Relaxed surfaces of Ta2ZnGa5 (P-4m2)

Miller indices refer to the conventional cell with roughly a = 3.8 Å, c = 8.7 Å. A slab's termination, or an adsorbate's site, needn't be the most stable one. Unless it was free, the lattice is the bulk crystal's, which may come from another functional.

A (001) slab (10 Ga, 4 Ta and 2 Zn atoms), relaxed in r2SCAN with the first 8 atoms held:
16
Lattice="3.7544 0 0 0 3.7544 0 0 0 30.4276" pbc="T T F"
Ga 0 0 11.842
Ga 1.877 1.877 11.842
Ta 1.877 0 13.988
Ga 0 1.877 14.194
Zn 0 0 16.234
Ga 1.877 1.877 16.234
Ga 1.877 0 18.274
Ta 0 1.877 18.48
Ga 1.877 1.877 7.402
Zn 0 0 7.485
Ga 1.877 0 9.453
Ta 0 1.877 9.711
Ga 0 0 20.671
Ga 1.877 1.877 20.667
Ta 1.877 0 22.743
Ga 0 1.877 23.234

A (111) slab (50 Ga, 20 Ta and 10 Zn atoms), relaxed in r2SCAN:
80
Lattice="5.3095 0 0 0 18.3527 0 0 0 27.6062" pbc="T T F"
Ga 1.807 6.512 7.748
Ga 4.044 8.992 7.664
Zn 2.099 18.158 7.653
Ga 3.548 15.785 7.818
Ta 4.474 6.367 8.246
Ga 0.18 3.867 8.368
Ta 0.871 15.732 8.383
Ga 5.059 13.258 8.466
Ga 2.851 4.107 8.654
Ga 2.383 13.388 8.681
Ga 3.986 1.528 8.907
Ga 1.163 10.819 8.923
Ta 1.35 1.663 9.419
Ta 3.808 10.977 9.408
Ga 2.706 8.327 9.933
Zn 0.024 8.437 9.938
Ga 5.234 17.641 10.034
Zn 2.544 17.473 10.118
Ga 1.123 5.942 10.365
Ga 4.039 15.183 10.493
Ta 3.818 5.825 10.762
Ta 1.347 15.024 10.87
Ga 2.596 3.377 11.226
Ga 5.237 3.369 11.199
Ga 5.275 12.577 11.24
Ga 2.603 12.614 11.261
Ta 3.917 0.947 11.838
Ta 1.289 10.156 11.772
Ga 1.262 0.783 11.946
Ga 3.947 9.962 11.873
Zn 2.558 7.626 12.466
Ga 5.23 7.611 12.49
Ga 2.627 16.784 12.597
Zn 5.278 16.803 12.618
Ta 1.216 5.104 13.048
Ta 3.987 14.289 13.124
Ga 3.871 5.264 13.303
Ga 1.323 14.436 13.401
Ga 2.584 2.667 13.816
Ga 5.247 2.667 13.816
Ga 2.629 11.844 13.816
Ga 5.268 11.844 13.816
Ga 1.323 9.252 14.232
Ga 3.871 0.07 14.33
Ta 3.987 9.399 14.509
Ta 1.216 0.231 14.585
Ga 2.627 6.904 15.035
Zn 5.278 6.885 15.015
Ga 5.23 16.077 15.143
Zn 2.558 16.062 15.166
Ga 1.262 4.551 15.687
Ta 3.917 4.388 15.795
Ga 3.947 13.726 15.76
Ta 1.289 13.532 15.861
Ga 2.596 1.958 16.407
Ga 5.237 1.966 16.434
Ga 2.603 11.074 16.371
Ga 5.275 11.111 16.393
Ta 1.347 8.664 16.763
Ta 3.818 17.862 16.871
Ga 4.039 8.504 17.14
Ga 1.123 17.745 17.268
Zn 2.544 6.214 17.515
Ga 5.234 6.046 17.599
Zn 0.024 15.25 17.695
Ga 2.706 15.36 17.7
Ta 1.35 3.672 18.213
Ta 3.808 12.71 18.225
Ga 3.986 3.807 18.726
Ga 1.163 12.869 18.71
Ga 2.851 1.228 18.979
Ga 2.383 10.299 18.952
Ta 0.871 7.956 19.25
Ga 5.059 10.429 19.167
Ga 0.18 1.468 19.264
Ta 4.474 17.32 19.387
Ga 3.548 7.902 19.815
Ga 1.807 17.176 19.885
Zn 2.099 5.53 19.98
Ga 4.044 14.696 19.969

A (110) slab (20 Ga, 8 Ta and 4 Zn atoms), relaxed in r2SCAN with the first 12 atoms held:
32
Lattice="5.3095 0 0 0 8.784 0 0 0 25.5191" pbc="T T F"
Zn 0 0 11.432
Ga 2.655 0 11.432
Ga 0 4.392 11.432
Ga 2.655 4.392 11.432
Ga 3.982 2.04 12.76
Ta 1.327 2.246 12.76
Ta 3.982 6.538 12.76
Ga 1.327 6.744 12.76
Ga 0 0 14.087
Zn 2.655 0 14.087
Ga 0 4.392 14.087
Ga 2.655 4.392 14.087
Ga 4.609 6.587 7.307
Ta 1.955 6.503 7.762
Ga 2.965 4.205 8.605
Zn 2.947 0.11 8.73
Ga 0.316 4.38 8.721
Ga 0.286 8.743 8.732
Ga 1.521 2.121 9.794
Ga 3.909 6.644 9.961
Ta 4.181 2.249 10.068
Ta 1.278 6.566 10.254
Ta 3.933 2.218 15.265
Ta 1.526 6.535 15.451
Ga 1.254 2.14 15.558
Ga 4.175 6.663 15.725
Ga 2.94 0.041 16.787
Ga 2.97 4.404 16.798
Zn 0.292 8.674 16.789
Ga 0.311 4.579 16.914
Ta 4.61 2.281 17.757
Ga 1.954 2.197 18.212

A (112) slab (25 Ga, 10 Ta and 5 Zn atoms), relaxed in r2SCAN:
40
Lattice="5.3095 0 0 0 10.264 0 0 0 24.1489" pbc="T T F"
Ga 3.954 1.139 7.179
Ga 3.955 6.493 7.265
Ga 0.05 3.739 7.522
Ga 2.577 3.764 7.523
Ga 0.105 8.892 7.496
Zn 2.637 8.914 7.474
Ta 1.304 6.283 7.646
Ta 1.307 1.2 7.667
Ta 3.984 4.905 9.733
Ga 2.662 7.47 9.744
Ga 1.328 9.898 9.743
Ga 2.661 2.352 9.785
Ga 5.309 2.359 9.795
Zn 5.296 7.488 9.788
Ta 3.983 10.112 9.794
Ga 1.327 4.995 9.879
Ga 3.986 8.562 11.984
Ga 0.004 1.012 12.074
Ga 2.659 1.012 12.074
Ta 1.333 3.537 12.051
Ga 0.032 6.144 12.074
Zn 2.662 6.144 12.074
Ta 1.333 8.751 12.097
Ga 3.986 3.727 12.165
Ga 1.327 7.293 14.27
Ta 3.983 2.176 14.355
Ga 1.328 2.39 14.406
Ga 2.662 4.818 14.405
Zn 5.296 4.8 14.361
Ta 3.984 7.383 14.415
Ga 2.661 9.936 14.364
Ga 5.309 9.929 14.354
Ta 1.307 0.825 16.482
Ta 1.304 6.005 16.503
Ga 0.05 8.549 16.627
Ga 2.577 8.524 16.626
Ga 0.105 3.396 16.653
Zn 2.637 3.374 16.674
Ga 3.955 5.795 16.884
Ga 3.954 0.885 16.97

A (113) slab (60 Ga, 24 Ta and 12 Zn atoms), relaxed in r2SCAN:
96
Lattice="5.3095 0 0 0 23.714 0 0 0 26.7003" pbc="T T F"
Ga 2.561 0.621 7.09
Zn 0.121 0.502 7.227
Ga 1.322 2.893 7.664
Ga 3.981 14.63 7.826
Ta 3.988 2.584 8.138
Ta 1.326 14.443 8.228
Ga 2.713 5.091 8.471
Ga 5.245 5.104 8.484
Ga 0.058 16.925 8.461
Ga 2.578 16.927 8.464
Ga 3.947 19.501 8.633
Ga 1.299 7.674 8.658
Ta 3.96 7.486 9.048
Ta 1.302 19.333 9.032
Zn 5.269 9.978 9.328
Ga 0.098 21.804 9.318
Zn 2.62 21.818 9.285
Ga 2.782 9.976 9.355
Ga 1.308 12.18 9.432
Ga 3.974 0.366 9.536
Ta 1.324 0.809 9.905
Ta 3.961 12.644 9.857
Ga 0.02 3.234 10.438
Ga 2.659 3.235 10.435
Ga 2.646 15.089 10.45
Ga 0.001 15.091 10.453
Ta 1.326 5.745 10.885
Ta 3.974 17.583 10.872
Ga 3.978 5.799 11.016
Ga 1.317 17.668 11.022
Ga 0.008 8.262 11.337
Ga 2.651 20.107 11.337
Zn 2.642 8.275 11.373
Zn 5.284 20.124 11.365
Ga 3.987 10.719 11.736
Ga 1.321 22.536 11.704
Ta 1.333 10.846 11.839
Ta 3.977 22.698 11.843
Ga 2.663 1.448 12.359
Ga 5.3 1.449 12.358
Ga 0.014 13.294 12.351
Ga 2.65 13.301 12.351
Ta 3.986 3.94 12.868
Ta 1.331 15.782 12.859
Ga 1.328 4.08 12.985
Ga 3.983 15.94 13
Ga 0.005 18.368 13.349
Ga 2.659 6.504 13.351
Zn 5.308 6.508 13.35
Zn 2.653 18.364 13.35
Ga 1.328 8.931 13.7
Ga 3.983 20.792 13.715
Ta 3.986 9.089 13.841
Ta 1.331 20.932 13.833
Ga 2.669 11.578 14.349
Ga 5.304 11.571 14.349
Ga 0.008 23.424 14.342
Ga 2.645 23.422 14.343
Ta 1.322 2.173 14.858
Ta 3.987 14.026 14.861
Ga 3.976 2.335 14.996
Ga 1.332 14.153 14.965
Zn 2.629 4.748 15.335
Zn 5.297 16.596 15.327
Ga 5.306 4.764 15.363
Ga 2.662 16.61 15.364
Ga 3.972 7.204 15.678
Ga 1.323 19.073 15.684
Ta 1.319 7.289 15.829
Ta 3.981 19.127 15.815
Ga 2.656 9.781 16.247
Ga 5.301 9.783 16.251
Ga 0.005 21.636 16.265
Ga 2.674 21.637 16.262
Ta 3.979 0.348 16.795
Ta 1.307 12.228 16.843
Ga 1.319 0.792 17.165
Ga 3.963 12.692 17.268
Ga 0.128 14.895 17.345
Ga 2.753 3.067 17.383
Zn 5.274 3.054 17.415
Zn 2.614 14.894 17.373
Ta 3.956 5.538 17.668
Ta 1.306 17.385 17.652
Ga 3.954 17.198 18.042
Ga 1.292 5.371 18.067
Ga 2.712 7.946 18.24
Ga 5.233 7.945 18.236
Ga 0.058 19.781 18.23
Ga 2.59 19.768 18.216
Ta 3.981 10.429 18.472
Ta 1.333 22.288 18.563
Ga 1.326 10.242 18.874
Ga 3.977 21.979 19.037
Zn 2.776 0.656 19.473
Ga 5.216 0.536 19.61

A (001) slab (5 Ga, 2 Ta and 1 Zn atoms), relaxed in r2SCAN with the first 4 atoms held:
8
Lattice="3.7544 0 0 0 3.7544 0 0 0 21.6436" pbc="T T F"
Zn 0 0 6.226
Ga 1.877 1.877 6.162
Ga 1.877 0 8.24
Ta 0 1.877 8.446
Ga 0 0 10.628
Ga 1.877 1.877 10.615
Ta 1.877 0 12.704
Ga 0 1.877 13.196

A (001) slab with H added as an adsorbate (20 Ga, 1 H, 8 Ta and 4 Zn atoms), relaxed in r2SCAN with the first 16 atoms held:
33
Lattice="7.5088 0 0 0 7.5088 0 0 0 21.6436" pbc="T T F"
Zn 0 0 6.226
Zn 3.754 0 6.226
Ga 1.877 1.877 6.162
Ga 5.632 1.877 6.162
Zn 0 3.754 6.226
Zn 3.754 3.754 6.226
Ga 1.877 5.632 6.162
Ga 5.632 5.632 6.162
Ga 1.877 0 8.24
Ga 5.632 0 8.24
Ga 1.877 3.754 8.24
Ga 5.632 3.754 8.24
Ta 0 1.877 8.446
Ta 3.754 1.877 8.446
Ta 0 5.632 8.446
Ta 3.754 5.632 8.446
Ga 1.877 1.877 10.596
Ga 5.631 1.877 10.605
Ga 0.001 3.759 10.621
Ga 3.753 3.759 10.62
Ga 1.877 5.632 10.607
Ga 5.632 5.632 10.597
Ga 0.001 7.504 10.621
Ga 3.753 7.504 10.62
Ta 1.877 0.052 12.711
Ta 1.877 3.702 12.711
Ta 5.632 3.802 12.69
Ta 5.632 7.461 12.69
Ga 3.871 1.877 13.157
Ga 7.391 1.877 13.161
Ga 0.046 5.632 13.195
Ga 3.709 5.632 13.194
H 1.867 1.877 13.633

A (001) slab with H added as an adsorbate (20 Ga, 1 H, 8 Ta and 4 Zn atoms), relaxed in r2SCAN with the first 16 atoms held:
33
Lattice="7.5088 0 0 0 7.5088 0 0 0 21.6436" pbc="T T F"
Zn 0 0 6.226
Zn 3.754 0 6.226
Ga 1.877 1.877 6.162
Ga 5.632 1.877 6.162
Zn 0 3.754 6.226
Zn 3.754 3.754 6.226
Ga 1.877 5.632 6.162
Ga 5.632 5.632 6.162
Ga 1.877 0 8.24
Ga 5.632 0 8.24
Ga 1.877 3.754 8.24
Ga 5.632 3.754 8.24
Ta 0 1.877 8.446
Ta 3.754 1.877 8.446
Ta 0 5.632 8.446
Ta 3.754 5.632 8.446
Ga 3.755 0.007 10.629
Ga 7.497 0.007 10.626
Ga 1.872 1.892 10.612
Ga 5.63 1.884 10.617
Ga 3.751 3.76 10.635
Ga 7.503 3.757 10.632
Ga 1.872 5.632 10.614
Ga 5.628 5.636 10.619
Ta 5.625 0.013 12.685
Ta 1.866 3.764 12.685
Ta 5.624 3.765 12.697
Ta 1.867 0.012 12.772
Ga 3.741 1.887 13.219
Ga 7.502 1.888 13.218
Ga 3.738 5.65 13.226
Ga 7.503 5.647 13.221
H 1.902 7.479 14.562

A (001) slab with H added as an adsorbate (20 Ga, 1 H, 8 Ta and 4 Zn atoms), relaxed in r2SCAN with the first 16 atoms held:
33
Lattice="7.5088 0 0 0 7.5088 0 0 0 21.6436" pbc="T T F"
Ga 0 1.877 5.983
Ga 3.754 1.877 5.983
Ga 0 5.632 5.983
Ga 3.754 5.632 5.983
Ta 1.877 0 6.466
Ta 5.632 0 6.466
Ta 1.877 3.754 6.466
Ta 5.632 3.754 6.466
Ga 0 0 8.552
Ga 3.754 0 8.552
Ga 1.877 1.877 8.552
Ga 5.632 1.877 8.552
Ga 0 3.754 8.552
Ga 3.754 3.754 8.552
Ga 1.877 5.632 8.552
Ga 5.632 5.632 8.552
Ta 7.503 1.889 10.727
Ga 1.873 3.763 10.731
Ga 5.646 0.007 10.775
Ta 3.745 1.875 10.781
Ta 3.749 5.642 10.764
Ta 0.01 5.65 10.762
Ga 1.872 0.018 10.942
Ga 5.627 3.771 10.878
Zn 7.474 0.012 12.944
Ga 5.67 1.875 12.946
Ga 1.849 2.033 12.933
Zn 3.806 3.735 12.947
Zn 7.457 3.748 12.915
Ga 1.876 5.47 12.886
Zn 3.936 7.495 12.851
Ga 5.665 5.6 12.992
H 1.429 0.729 13.934

A (001) slab with N added as an adsorbate (20 Ga, 1 N, 8 Ta and 4 Zn atoms), relaxed in r2SCAN with the first 16 atoms held:
33
Lattice="7.5088 0 0 0 7.5088 0 0 0 21.6436" pbc="T T F"
Zn 0 0 6.226
Zn 3.754 0 6.226
Ga 1.877 1.877 6.162
Ga 5.632 1.877 6.162
Zn 0 3.754 6.226
Zn 3.754 3.754 6.226
Ga 1.877 5.632 6.162
Ga 5.632 5.632 6.162
Ga 1.877 0 8.24
Ga 5.632 0 8.24
Ga 1.877 3.754 8.24
Ga 5.632 3.754 8.24
Ta 0 1.877 8.446
Ta 3.754 1.877 8.446
Ta 0 5.632 8.446
Ta 3.754 5.632 8.446
Ga 1.877 1.877 10.535
Ga 3.763 0.002 10.631
Ga 7.5 0.001 10.631
Ga 5.632 1.877 10.636
Ga 3.763 3.753 10.631
Ga 7.5 3.753 10.631
Ga 1.877 5.632 10.569
Ga 5.632 5.632 10.58
Ta 1.877 0.066 12.735
Ta 1.877 3.688 12.735
Ta 5.632 3.849 12.691
Ta 5.632 7.414 12.691
Ga 0.056 5.632 13.239
Ga 3.699 5.632 13.24
Ga 3.952 1.877 13.373
Ga 7.311 1.877 13.373
N 1.876 1.877 13.627

A (001) slab (20 Ga, 8 Ta and 4 Zn atoms), relaxed in r2SCAN with the first 16 atoms held:
32
Lattice="7.5088 0 0 0 7.5088 0 0 0 21.6436" pbc="T T F"
Zn 0 0 6.226
Zn 3.754 0 6.226
Ga 1.877 1.877 6.162
Ga 5.632 1.877 6.162
Zn 0 3.754 6.226
Zn 3.754 3.754 6.226
Ga 1.877 5.632 6.162
Ga 5.632 5.632 6.162
Ga 1.877 0 8.24
Ga 5.632 0 8.24
Ga 1.877 3.754 8.24
Ga 5.632 3.754 8.24
Ta 0 1.877 8.446
Ta 3.754 1.877 8.446
Ta 0 5.632 8.446
Ta 3.754 5.632 8.446
Ga 0 0 10.626
Ga 3.755 0 10.626
Ga 1.877 1.877 10.609
Ga 5.632 1.877 10.612
Ga 0 3.755 10.626
Ga 3.755 3.755 10.626
Ga 1.877 5.632 10.611
Ga 5.632 5.632 10.61
Ta 1.877 0.002 12.694
Ta 5.632 0.001 12.695
Ta 1.877 3.752 12.694
Ta 5.632 3.754 12.695
Ga -0.001 1.877 13.186
Ga 3.755 1.877 13.186
Ga 0 5.632 13.182
Ga 3.754 5.632 13.182

A (112) slab (20 Ga, 8 Ta and 4 Zn atoms), relaxed in r2SCAN:
32
Lattice="5.3095 0 0 0 10.264 0 0 0 21.877" pbc="T T F"
Ga 3.925 1.309 7.113
Ga 3.978 6.808 7.189
Zn 2.621 8.951 7.326
Ga 2.54 3.611 7.417
Ga 0.056 3.606 7.461
Ga 0.163 8.866 7.459
Ta 1.335 6.141 7.823
Ta 1.281 1.09 7.878
Ta 3.916 5.098 9.251
Ta 3.99 10.262 9.469
Ga 2.738 7.568 9.698
Ga 2.668 2.449 9.807
Ga 5.306 2.434 9.867
Zn 0.043 7.501 9.873
Ga 1.337 9.745 10.017
Ga 1.267 4.861 10.114
Ga 3.921 8.8 11.763
Ga 3.992 3.917 11.86
Ga 2.651 0.963 12.01
Zn 2.698 6.161 12.004
Ga 0.013 0.948 12.07
Ga 0.084 6.093 12.179
Ta 1.335 3.399 12.408
Ta 1.261 8.564 12.626
Ta 3.936 2.307 13.999
Ta 3.99 7.521 14.054
Ga 2.818 4.795 14.418
Ga 2.71 10.055 14.416
Ga 5.194 10.05 14.46
Zn 5.276 4.71 14.551
Ga 1.323 6.853 14.688
Ga 1.27 2.088 14.764

A (112) slab with H added as an adsorbate (40 Ga, 1 H, 16 Ta and 8 Zn atoms), relaxed in r2SCAN with the first 32 atoms held:
65
Lattice="-10.6191 0 0 -5.3095 -10.264 0 0 0 21.877" pbc="T T F"
Ga -12.004 -8.955 5.863
Ga -6.694 -8.955 5.863
Ga -11.951 -3.455 5.939
Ga -6.641 -3.455 5.939
Zn -7.998 -1.313 6.076
Zn -2.689 -1.313 6.076
Ga -13.389 -6.652 6.167
Ga -10.563 -6.658 6.211
Ga -8.079 -6.652 6.167
Ga -5.254 -6.658 6.211
Ga -10.456 -1.398 6.209
Ga -5.147 -1.398 6.209
Ta -14.647 -9.174 6.628
Ta -9.338 -9.174 6.628
Ta -9.284 -4.123 6.573
Ta -3.974 -4.123 6.573
Ta -12.013 -5.166 8.001
Ta -6.703 -5.166 8.001
Ta -6.629 -0.002 8.219
Ta -1.32 -0.002 8.219
Ga -7.881 -2.696 8.448
Ga -2.571 -2.696 8.448
Ga -13.261 -7.815 8.557
Ga -10.623 -7.83 8.617
Ga -7.951 -7.815 8.557
Ga -5.313 -7.83 8.617
Zn -10.576 -2.763 8.623
Zn -5.267 -2.763 8.623
Ga -9.282 -0.519 8.767
Ga -3.973 -0.519 8.767
Ga -9.352 -5.403 8.864
Ga -4.043 -5.403 8.864
Ga -6.665 -1.477 10.511
Ga -1.386 -1.473 10.525
Ga -11.951 -6.354 10.605
Ga -6.647 -6.35 10.618
Ga -13.269 -9.307 10.75
Ga -7.964 -9.291 10.743
Zn -2.592 -4.108 10.73
Ga -10.599 -9.323 10.812
Ga -5.295 -9.324 10.803
Zn -7.897 -4.086 10.759
Ga -10.516 -4.176 10.937
Ga -5.201 -4.205 10.953
Ta -9.303 -6.865 11.122
Ta -3.992 -6.874 11.139
Ta -9.334 -1.683 11.34
Ta -4.045 -1.737 11.43
Ta -11.985 -7.966 12.745
Ta -6.662 -7.968 12.751
Ta -6.538 -2.74 12.813
Ta -12.033 -2.742 12.863
Ga -13.112 -5.479 13.114
Ga -7.894 -0.211 13.129
Ga -2.586 -0.179 13.145
Ga -7.795 -5.506 13.167
Ga -10.712 -0.222 13.164
Ga -5.407 -0.192 13.223
Zn -10.648 -5.585 13.311
Zn -5.329 -5.558 13.319
Ga -9.29 -3.443 13.366
Ga -14.65 -8.165 13.51
Ga -9.332 -8.146 13.501
Ga -3.954 -3.413 13.531
H -2.113 -2.485 14.521

A (112) slab with N added as an adsorbate (40 Ga, 1 N, 16 Ta and 8 Zn atoms), relaxed in r2SCAN with the first 32 atoms held:
65
Lattice="-10.6191 0 0 -5.3095 -10.264 0 0 0 21.877" pbc="T T F"
Ga -12.004 -8.955 5.863
Ga -6.694 -8.955 5.863
Ga -11.951 -3.455 5.939
Ga -6.641 -3.455 5.939
Zn -7.998 -1.313 6.076
Zn -2.689 -1.313 6.076
Ga -13.389 -6.652 6.167
Ga -10.563 -6.658 6.211
Ga -8.079 -6.652 6.167
Ga -5.254 -6.658 6.211
Ga -10.456 -1.398 6.209
Ga -5.147 -1.398 6.209
Ta -14.647 -9.174 6.628
Ta -9.338 -9.174 6.628
Ta -9.284 -4.123 6.573
Ta -3.974 -4.123 6.573
Ta -12.013 -5.166 8.001
Ta -6.703 -5.166 8.001
Ta -6.629 -0.002 8.219
Ta -1.32 -0.002 8.219
Ga -7.881 -2.696 8.448
Ga -2.571 -2.696 8.448
Ga -13.261 -7.815 8.557
Ga -10.623 -7.83 8.617
Ga -7.951 -7.815 8.557
Ga -5.313 -7.83 8.617
Zn -10.576 -2.763 8.623
Zn -5.267 -2.763 8.623
Ga -9.282 -0.519 8.767
Ga -3.973 -0.519 8.767
Ga -9.352 -5.403 8.864
Ga -4.043 -5.403 8.864
Ga -6.759 -1.512 10.525
Ga -1.443 -1.465 10.526
Ga -6.719 -6.355 10.644
Ga -12.058 -6.339 10.595
Ga -13.327 -9.32 10.762
Ga -10.677 -9.347 10.757
Ga -8.02 -9.266 10.786
Ga -5.348 -9.336 10.789
Zn -2.678 -4.073 10.769
Ga -10.608 -4.165 10.885
Ga -5.272 -4.2 10.926
Zn -7.968 -4.087 10.855
Ta -9.412 -6.876 11.04
Ta -4.072 -6.865 11.218
Ta -9.413 -1.672 11.332
Ta -4.123 -1.722 11.322
Ta -12.028 -7.959 12.723
Ta -6.65 -7.984 12.777
Ta -11.996 -2.765 12.831
Ta -6.446 -2.77 12.949
Ga -13.131 -5.431 13.081
Ga -7.929 -0.238 13.148
Ga -7.987 -5.712 13.195
Ga -2.639 -0.251 13.176
Ga -5.432 -0.151 13.157
Ga -0.15 -0.218 13.179
Zn -10.696 -5.592 13.298
Ga -9.269 -3.493 13.308
Ga -14.654 -8.22 13.545
Ga -9.358 -8.153 13.46
Zn -5.439 -5.593 13.451
Ga -3.748 -3.138 13.731
N -5.49 -3.733 14.256

A (112) slab with N added as an adsorbate (40 Ga, 1 N, 16 Ta and 8 Zn atoms), relaxed in r2SCAN with the first 32 atoms held:
65
Lattice="-10.6191 0 0 -5.3095 -10.264 0 0 0 21.877" pbc="T T F"
Ga -12.004 -8.955 5.863
Ga -6.694 -8.955 5.863
Ga -11.951 -3.455 5.939
Ga -6.641 -3.455 5.939
Zn -7.998 -1.313 6.076
Zn -2.689 -1.313 6.076
Ga -13.389 -6.652 6.167
Ga -10.563 -6.658 6.211
Ga -8.079 -6.652 6.167
Ga -5.254 -6.658 6.211
Ga -10.456 -1.398 6.209
Ga -5.147 -1.398 6.209
Ta -14.647 -9.174 6.628
Ta -9.338 -9.174 6.628
Ta -9.284 -4.123 6.573
Ta -3.974 -4.123 6.573
Ta -12.013 -5.166 8.001
Ta -6.703 -5.166 8.001
Ta -6.629 -0.002 8.219
Ta -1.32 -0.002 8.219
Ga -7.881 -2.696 8.448
Ga -2.571 -2.696 8.448
Ga -13.261 -7.815 8.557
Ga -10.623 -7.83 8.617
Ga -7.951 -7.815 8.557
Ga -5.313 -7.83 8.617
Zn -10.576 -2.763 8.623
Zn -5.267 -2.763 8.623
Ga -9.282 -0.519 8.767
Ga -3.973 -0.519 8.767
Ga -9.352 -5.403 8.864
Ga -4.043 -5.403 8.864
Ga -1.421 -1.494 10.544
Ga -6.714 -1.448 10.497
Ga -6.659 -6.352 10.624
Ga -11.968 -6.327 10.68
Ga -13.302 -9.291 10.783
Ga -10.621 -9.311 10.818
Ga -7.976 -9.298 10.768
Ga -5.332 -9.322 10.801
Zn -7.943 -4.11 10.76
Zn -2.659 -4.111 10.772
Ga -10.544 -4.168 10.879
Ga -5.253 -4.194 10.893
Ta -9.316 -6.871 11.112
Ta -4.006 -6.868 11.118
Ta -9.36 -1.682 11.328
Ta -4.102 -1.706 11.374
Ta -11.989 -7.977 12.79
Ta -6.669 -7.95 12.754
Ta -6.592 -2.735 12.77
Ta -11.955 -2.668 12.943
Ga -7.917 -0.227 13.147
Ga -13.137 -5.54 13.225
Ga -7.825 -5.531 13.184
Ga -5.431 -0.2 13.204
Zn -10.677 -5.558 13.296
Zn -5.368 -5.57 13.306
Ga -9.256 -3.473 13.318
Ga -10.63 -0.089 13.278
Ga -2.708 -0.082 13.257
Ga -3.999 -3.489 13.371
Ga -14.631 -8.036 13.561
Ga -9.357 -8.042 13.552
N -1.365 -1.267 14.168

A (112) slab (40 Ga, 16 Ta and 8 Zn atoms), relaxed in r2SCAN with the first 32 atoms held:
64
Lattice="-10.6191 0 0 -5.3095 -10.264 0 0 0 21.877" pbc="T T F"
Ga -12.004 -8.955 5.863
Ga -6.694 -8.955 5.863
Ga -11.951 -3.455 5.939
Ga -6.641 -3.455 5.939
Zn -7.998 -1.313 6.076
Zn -2.689 -1.313 6.076
Ga -13.389 -6.652 6.167
Ga -10.563 -6.658 6.211
Ga -8.079 -6.652 6.167
Ga -5.254 -6.658 6.211
Ga -10.456 -1.398 6.209
Ga -5.147 -1.398 6.209
Ta -14.647 -9.174 6.628
Ta -9.338 -9.174 6.628
Ta -9.284 -4.123 6.573
Ta -3.974 -4.123 6.573
Ta -12.013 -5.166 8.001
Ta -6.703 -5.166 8.001
Ta -6.629 -0.002 8.219
Ta -1.32 -0.002 8.219
Ga -7.881 -2.696 8.448
Ga -2.571 -2.696 8.448
Ga -13.261 -7.815 8.557
Ga -10.623 -7.83 8.617
Ga -7.951 -7.815 8.557
Ga -5.313 -7.83 8.617
Zn -10.576 -2.763 8.623
Zn -5.267 -2.763 8.623
Ga -9.282 -0.519 8.767
Ga -3.973 -0.519 8.767
Ga -9.352 -5.403 8.864
Ga -4.043 -5.403 8.864
Ga -6.71 -1.471 10.509
Ga -1.411 -1.468 10.509
Ga -11.954 -6.356 10.612
Ga -6.643 -6.356 10.613
Ga -13.285 -9.307 10.756
Ga -10.614 -9.325 10.806
Ga -7.976 -9.299 10.756
Ga -5.306 -9.327 10.807
Zn -7.934 -4.105 10.764
Zn -2.625 -4.11 10.759
Ga -10.558 -4.176 10.907
Ga -5.247 -4.181 10.909
Ta -9.3 -6.87 11.136
Ta -3.989 -6.873 11.147
Ta -9.38 -1.707 11.367
Ta -4.068 -1.717 11.391
Ta -11.991 -7.971 12.748
Ta -6.676 -7.973 12.75
Ta -11.932 -2.747 12.8
Ta -6.601 -2.746 12.802
Ga -7.913 -0.222 13.149
Ga -13.113 -5.5 13.177
Ga -7.811 -5.507 13.173
Ga -5.427 -0.207 13.203
Ga -2.601 -0.213 13.153
Ga -0.114 -0.215 13.199
Zn -10.654 -5.567 13.292
Zn -5.349 -5.567 13.296
Ga -9.281 -3.439 13.407
Ga -3.974 -3.446 13.425
Ga -14.653 -8.176 13.509
Ga -9.345 -8.168 13.503
